Relaxed structures from a DFT study of an O vacancy near the interface of amorphous SiO2 on amorphous InGaZnO4 (model 2)

They can include metastable forms and reference structures, such as a clean host or a free molecule. Learned potentials proposed many of the starting structures, and made any amorphous part.

A reaction's end (Ga20H3In20NO149Si35Zn20), relaxed in HSE06:
248
Lattice="11 0 0 0 11 0 0 0 26.7144" pbc="T T T"
In 8.331 5.64 0.039
O 6.945 1.354 0.085
In 0.013 9.029 0.093
O 3.548 9.084 0.095
Zn 8.996 1.114 0.202
O 7.221 3.846 0.493
Zn 10.689 3.477 0.637
O 6.737 6.846 0.727
Zn 5.877 0.066 0.933
O 6.835 9.413 0.915
O 9.753 10.536 0.99
Ga 2.551 10.544 1.103
Zn 2.713 7.596 1.232
O 9.81 7.852 1.369
O 9.468 2.365 1.741
Zn 2.316 2.589 1.741
O 4 6.282 1.714
O 4.237 0.017 1.806
O 1.492 9.178 1.807
O 0.954 4.077 2.038
O 9.039 5.309 2.047
O 1.633 0.865 2.152
Zn 10.741 6.503 2.325
In 8.53 9.223 2.281
Zn 10.549 0.752 2.434
In 7.89 3.417 2.588
In 5.763 6.666 2.598
O 1.518 6.839 2.94
O 3.514 3.368 2.96
In 2.883 5.29 3.214
O 6.593 2.019 3.39
O 7.487 7.638 3.459
Ga 4.557 10.279 3.494
O 8.927 10.819 3.54
O 6.761 5.072 3.645
Ga 1.637 8.593 3.64
O 3.531 8.775 3.739
Ga 8.507 5.969 3.8
O 6.353 10.196 3.783
In 0.095 3.64 3.867
Zn 4.795 2.418 4.021
O 0.153 1.655 4.221
Zn 1.905 0.829 4.27
Ga 7.355 0.67 4.426
O 9.146 4.047 4.373
O 4.455 6.287 4.426
O 10.097 6.669 4.394
O 3.852 0.642 4.514
O 0.914 10.015 4.613
Zn 10.081 0.117 5.149
O 1.554 4.671 5.093
Zn 6.882 8.686 5.129
Ga 5.739 5.16 5.334
Ga 3.716 7.737 5.469
O 1.783 7.797 5.548
O 8.611 1.348 5.649
O 4.558 3.684 5.582
O 5.026 9.03 5.983
In 0.246 6.368 6.12
O 6.632 6.734 6.145
O 8.308 9.571 6.11
Ga 2.773 3.649 6.151
O 6.16 0.978 6.268
O 2.342 1.844 6.279
In 9.003 3.252 6.393
O 7.039 4.233 6.415
In 4.305 0.084 6.535
Ga 1.091 9.505 6.466
O 0 0.001 6.915
O 3.946 6.706 7.043
O 9.54 5.324 7.083
Zn 7.849 0.393 7.294
Zn 6.156 2.701 7.296
Ga 7.73 5.803 7.331
O 2.691 9.905 7.274
Ga 0.879 1.522 7.412
O 10.856 3.041 7.375
O 10.865 8.351 7.447
Zn 5.544 7.758 7.509
Ga 9.041 8.846 7.59
O 2.811 4.148 7.905
O 8.047 2.288 8.136
O 1.039 6.115 8.174
O 8.204 7.402 8.349
Ga 2.945 5.985 8.376
O 4.392 0.642 8.607
Zn 10.915 4.549 8.606
O 8.362 10.129 8.792
Zn 3.313 2.54 8.897
O 5.395 3.091 9.023
O 1.628 1.496 9.093
O 7.169 5.274 9.075
O 5.407 8.768 9.065
Ga 0.635 7.842 9.238
In 3.528 9.727 9.187
O 2.542 7.76 9.548
Ga 8.595 2.718 9.815
O 4.152 5.79 9.816
Ga 8.679 6.209 9.835
Ga 5.633 4.679 9.932
Zn 9.812 10.587 10.034
O 9.479 4.411 10.13
O 0.484 9.596 10.055
O 9.944 1.524 10.197
O 10.288 7.11 10.238
In 7.006 8.986 10.316
In 5.27 1.374 10.42
Ga 0.673 2.006 10.552
O 3.694 2.664 10.872
O 1.032 3.802 10.911
O 7.348 2.185 11.101
Ga 3.664 7.091 11.149
O 3.454 10.582 11.069
O 7.839 7.157 11.194
O 6.083 10.668 11.299
O 8.699 9.756 11.532
Ga 2.729 3.913 11.707
O 5.909 4.781 11.759
In 1.538 10.121 11.765
Zn 10.569 4.692 11.925
O 5.262 7.89 11.883
O 0.907 1.113 12.13
O 2.98 5.688 12.251
In 9.613 7.969 12.267
O 2.668 8.272 12.277
In 7.624 0.433 12.427
Zn 6.908 3.417 12.68
O 10.738 6.333 12.835
In 6.644 6.452 12.796
In 4.355 9.658 12.758
Zn 1.416 7.085 13.201
O 0.28 9.067 13.321
O 6.207 1.833 13.476
O 2.586 3.45 13.48
O 10.315 3.473 13.623
O 8.05 4.745 13.576
O 2.418 10.474 13.816
O 8.943 0.675 13.878
In 0.935 2.135 13.909
O 8.119 7.6 13.853
O 5.546 10.491 14.183
In 3.435 5.133 14.284
O 5.231 6.287 14.439
Si 1.112 9.859 14.509
Si 9.155 4.103 14.6
Si 5.605 1.004 14.74
O 0.144 0.077 15.008
O 2.129 6.54 15.071
O 4.167 1.61 15.179
Si 9.507 10.96 15.171
Si 8.129 8.106 15.39
O 8.983 9.461 15.385
O 8.309 3.017 15.458
O 1.642 2.467 15.747
O 3.966 8.248 15.732
O 9.847 5.022 15.762
Si 5.259 7.28 15.758
O 6.562 8.196 15.821
O 1.393 8.928 15.789
O 6.583 1.143 16.037
Si 3.176 2.453 16.11
Si 2.451 7.76 16.113
O 3.851 4.04 16.164
O 9.162 0.763 16.518
Si 7.967 1.841 16.502
O 8.782 7.194 16.531
O 5.096 6.248 16.991
Si 9.406 5.829 17.101
Si 4.665 4.764 17.432
O 3.25 1.966 17.63
O 2.388 7.408 17.665
O 5.954 3.904 17.767
O 7.946 2.39 18.018
O 8.299 5.024 17.958
O 10.589 6.2 18.131
O 0.811 0.82 18.402
Si 7.394 3.816 18.503
O 3.715 4.819 18.706
Si 2.151 1.716 18.773
O 1.56 3.111 19.322
Si 2.165 7.731 19.267
O 10.039 9.826 19.273
O 2.518 9.305 19.473
Si 10.893 0.19 19.584
Si 0.118 6.624 19.625
O 3.074 0.893 19.824
O 7.27 3.857 20.104
O 3.348 6.982 20.092
Si 3.809 5.458 20.198
O 9.839 1.2 20.306
O 0.366 5.207 20.441
O 9.977 7.505 20.423
Si 2.51 10.544 20.511
Si 9.447 9.021 20.593
Si 1.384 3.963 20.68
O 5.3 5.435 20.757
O 0.963 10.883 20.782
O 7.845 9.011 20.933
O 2.816 4.586 21.12
Si 6.471 4.506 21.35
Si 9.391 0.634 21.767
O 0.98 2.886 21.807
O 9.883 10.04 21.835
O 7.78 0.506 21.889
O 3.275 10.349 21.892
N 1.388 8.037 22.083
O 5.798 3.333 22.23
O 7.426 5.456 22.203
Si 7.33 9.954 22.188
O 5.738 9.801 22.266
H 2.334 8.024 22.44
H 0.933 7.238 22.508
H 0.94 8.848 22.498
O 10.017 1.563 22.922
Si 4.477 10.55 22.928
O 4.898 1.074 23.235
Si 0.458 2.26 23.184
O 9.666 4.951 23.406
O 8.889 7.359 23.372
Si 8.308 5.843 23.49
Si 5.279 2.603 23.552
O 7.909 9.677 23.686
O 1.349 1.182 24.024
O 3.915 3.276 24.16
O 0.503 3.453 24.261
O 0.965 5.971 24.32
O 3.974 9.874 24.3
Si 8.917 8.617 24.389
Si 10.799 4.861 24.527
O 6.426 2.759 24.701
O 3.241 7.34 24.794
O 7.553 5.59 24.862
O 10.351 9.116 24.858
Si 4.042 8.652 25.346
Si 2.1 6.356 25.413
O 5.615 8.289 25.464
Si 1.186 1.26 25.651
Si 3.457 3.478 25.692
O 8.195 8.131 25.785
O 2.816 4.944 25.9
O 10.221 4.883 26.056
O 10.767 1.812 26.189
O 2.349 2.363 26.245
Si 6.344 2.815 26.324
O 1.538 10.812 26.265
Si 6.779 8.196 26.547
O 4.75 3.106 26.633
O 1.354 7.128 26.61

A reaction's end (Ga20H3In20NO149Si35Zn20), relaxed in HSE06:
248
Lattice="11 0 0 0 11 0 0 0 26.7144" pbc="T T T"
In 10.929 9.045 0.042
O 6.901 1.422 0.095
In 8.323 5.696 0.063
O 3.453 9.036 0.119
Zn 8.967 1.158 0.195
O 7.183 3.909 0.538
Zn 10.675 3.511 0.621
O 6.709 6.883 0.741
Zn 5.826 0.118 0.899
O 6.743 9.443 0.903
O 9.692 10.555 0.962
Ga 2.496 10.51 1.112
Zn 2.613 7.545 1.214
O 9.719 7.852 1.311
O 9.459 2.387 1.738
Zn 2.304 2.568 1.745
O 3.954 6.272 1.71
O 4.193 0.011 1.782
O 1.409 9.165 1.815
O 0.955 4.064 2.022
O 9.044 5.329 2.056
O 1.599 0.851 2.153
In 8.459 9.247 2.25
Zn 10.693 6.577 2.333
Zn 10.521 0.751 2.428
In 7.882 3.435 2.597
In 5.722 6.668 2.594
O 1.485 6.832 2.937
O 3.487 3.349 2.98
In 2.857 5.276 3.212
O 6.59 2.03 3.393
O 7.457 7.651 3.449
Ga 4.551 10.278 3.466
O 8.92 10.817 3.53
O 6.753 5.084 3.641
Ga 1.63 8.594 3.638
O 3.526 8.774 3.726
In 0.083 3.638 3.842
Ga 8.487 5.992 3.804
O 6.348 10.206 3.767
Zn 4.791 2.417 4.025
O 0.145 1.659 4.224
Zn 1.899 0.834 4.265
Ga 7.351 0.678 4.426
O 9.146 4.063 4.376
O 4.447 6.28 4.42
O 10.069 6.71 4.404
O 3.851 0.635 4.502
O 0.919 10.018 4.621
Zn 10.085 0.108 5.141
O 1.548 4.668 5.088
Zn 6.887 8.697 5.118
Ga 5.742 5.16 5.334
Ga 3.72 7.735 5.461
O 1.792 7.793 5.538
O 8.621 1.348 5.642
O 4.564 3.684 5.585
O 5.036 9.023 5.977
Ga 2.775 3.65 6.147
In 0.252 6.368 6.108
O 6.649 6.73 6.137
O 8.312 9.575 6.112
O 6.173 0.972 6.249
O 2.353 1.842 6.271
In 9.024 3.247 6.39
O 7.054 4.23 6.406
In 4.315 0.078 6.518
Ga 1.104 9.506 6.467
O 0.005 10.997 6.916
O 3.965 6.701 7.035
O 9.563 5.317 7.081
Zn 7.869 0.387 7.288
Zn 6.178 2.694 7.28
Ga 7.752 5.799 7.319
O 2.707 9.897 7.273
Ga 0.892 1.514 7.407
O 10.873 3.034 7.379
O 10.884 8.343 7.438
Zn 5.566 7.751 7.499
Ga 9.062 8.844 7.583
O 2.834 4.139 7.906
O 8.065 2.277 8.134
O 1.068 6.109 8.163
O 8.238 7.394 8.34
Ga 2.977 5.977 8.377
O 4.433 0.625 8.594
Zn 10.944 4.544 8.602
O 8.387 10.12 8.794
Zn 3.351 2.52 8.877
O 5.435 3.079 9.015
O 1.664 1.481 9.078
O 7.212 5.264 9.064
O 5.445 8.738 9.072
Ga 0.672 7.826 9.222
In 3.574 9.709 9.175
O 2.582 7.742 9.544
Ga 8.621 2.7 9.816
O 4.205 5.778 9.81
Ga 8.723 6.197 9.819
Ga 5.685 4.663 9.926
O 0.509 9.577 10.039
Zn 9.837 10.579 10.042
O 9.51 4.394 10.137
O 9.98 1.513 10.168
O 10.336 7.088 10.23
In 7.051 8.984 10.313
In 5.323 1.365 10.407
Ga 0.704 1.993 10.53
O 3.73 2.636 10.849
O 1.062 3.785 10.914
O 7.392 2.16 11.12
Ga 3.736 7.076 11.147
O 3.511 10.544 11.065
O 7.903 7.157 11.182
O 6.12 10.66 11.296
O 8.732 9.751 11.544
Ga 2.766 3.883 11.682
O 6.003 4.757 11.743
In 1.591 10.101 11.728
Zn 10.592 4.667 11.938
O 5.325 7.868 11.908
O 0.93 1.087 12.102
O 3.044 5.653 12.242
In 9.691 7.965 12.247
O 2.723 8.245 12.277
In 7.629 0.397 12.479
Zn 7.004 3.41 12.697
O 10.804 6.316 12.828
In 6.756 6.425 12.776
In 4.404 9.633 12.784
Zn 1.509 6.998 13.156
O 0.318 9.083 13.272
O 6.24 1.871 13.523
O 2.662 3.386 13.451
O 8.157 4.737 13.601
O 10.398 3.474 13.671
O 2.458 10.494 13.778
O 8.978 0.682 13.904
In 0.993 2.1 13.877
O 8.246 7.565 13.865
In 3.553 5.041 14.249
O 5.675 10.498 14.151
O 5.393 6.126 14.399
Si 1.155 9.854 14.46
Si 9.245 4.103 14.656
Si 5.672 0.997 14.768
O 0.186 0.04 15.025
O 2.263 6.474 15.035
O 4.202 1.495 15.237
Si 9.547 10.966 15.198
Si 8.267 8.058 15.407
O 4.148 8.214 15.392
O 9.015 9.472 15.409
O 8.363 3.03 15.497
O 1.671 2.404 15.725
Si 5.382 7.186 15.657
O 1.522 8.882 15.688
O 6.697 8.056 15.844
O 9.941 4.985 15.859
Si 2.659 7.776 15.928
O 6.638 1.153 16.074
Si 3.193 2.363 16.128
O 3.89 3.938 16.141
O 9.212 0.779 16.548
Si 8.018 1.861 16.547
O 9 7.213 16.557
O 5.075 6.205 16.903
Si 9.51 5.824 17.192
Si 4.65 4.732 17.393
O 2.864 7.582 17.494
O 3.178 1.867 17.655
O 5.952 3.922 17.784
O 8.305 5.072 17.981
O 7.968 2.439 18.06
O 0.791 0.576 18.343
O 10.631 6.145 18.34
Si 7.388 3.867 18.529
O 3.622 4.788 18.604
Si 1.985 1.655 18.717
H 1.16 8.343 18.947
Si 2.59 8.102 19.003
O 1.269 3.036 19.142
O 9.842 9.63 19.19
O 3.286 9.499 19.486
Si 10.9 10.848 19.503
O 3.301 7.002 19.95
O 2.823 1.072 19.973
Si 10.601 6.301 19.999
O 7.185 3.967 20.122
Si 3.582 5.435 20.089
O 10.021 0.972 20.294
O 9.32 7.292 20.278
O 10.752 4.733 20.485
Si 9.121 8.884 20.489
O 1.029 10.267 20.533
Si 2.62 10.571 20.508
Si 1.068 3.78 20.562
O 5.001 5.28 20.809
O 2.391 4.68 20.877
O 7.552 9.073 20.872
N 0.758 7.057 20.968
H 0.678 8.017 21.26
Si 6.3 4.508 21.368
H 1.336 6.526 21.592
Si 9.416 0.456 21.711
O 0.992 2.66 21.722
O 9.76 9.82 21.724
O 7.796 0.514 21.786
O 3.138 10.53 22.012
O 5.751 3.256 22.23
Si 7.189 10.034 22.156
O 7.167 5.508 22.266
O 5.602 9.946 22.287
O 10.055 1.334 22.895
Si 4.36 10.634 23.035
Si 0.429 2.161 23.139
O 8.695 7.414 23.331
O 4.823 1.119 23.443
O 9.496 5.015 23.376
Si 8.133 5.897 23.504
Si 5.233 2.659 23.616
O 7.809 9.757 23.639
O 1.374 1.206 24.052
O 0.329 3.441 24.093
O 3.881 3.39 24.182
O 0.868 5.948 24.266
Si 8.802 8.675 24.342
Si 10.674 4.854 24.443
O 3.881 9.886 24.368
O 6.396 2.869 24.736
O 3.123 7.343 24.772
O 10.251 9.141 24.806
O 7.459 5.659 24.92
Si 1.973 6.361 25.376
Si 3.94 8.626 25.362
O 5.51 8.251 25.474
Si 1.167 1.273 25.668
Si 3.405 3.535 25.716
O 8.095 8.221 25.754
O 2.697 4.969 25.917
O 10.149 4.854 25.997
O 10.747 1.845 26.172
O 2.326 2.381 26.255
O 1.484 10.815 26.277
Si 6.303 2.895 26.359
Si 6.696 8.219 26.538
O 1.232 7.142 26.576
O 4.703 3.18 26.658
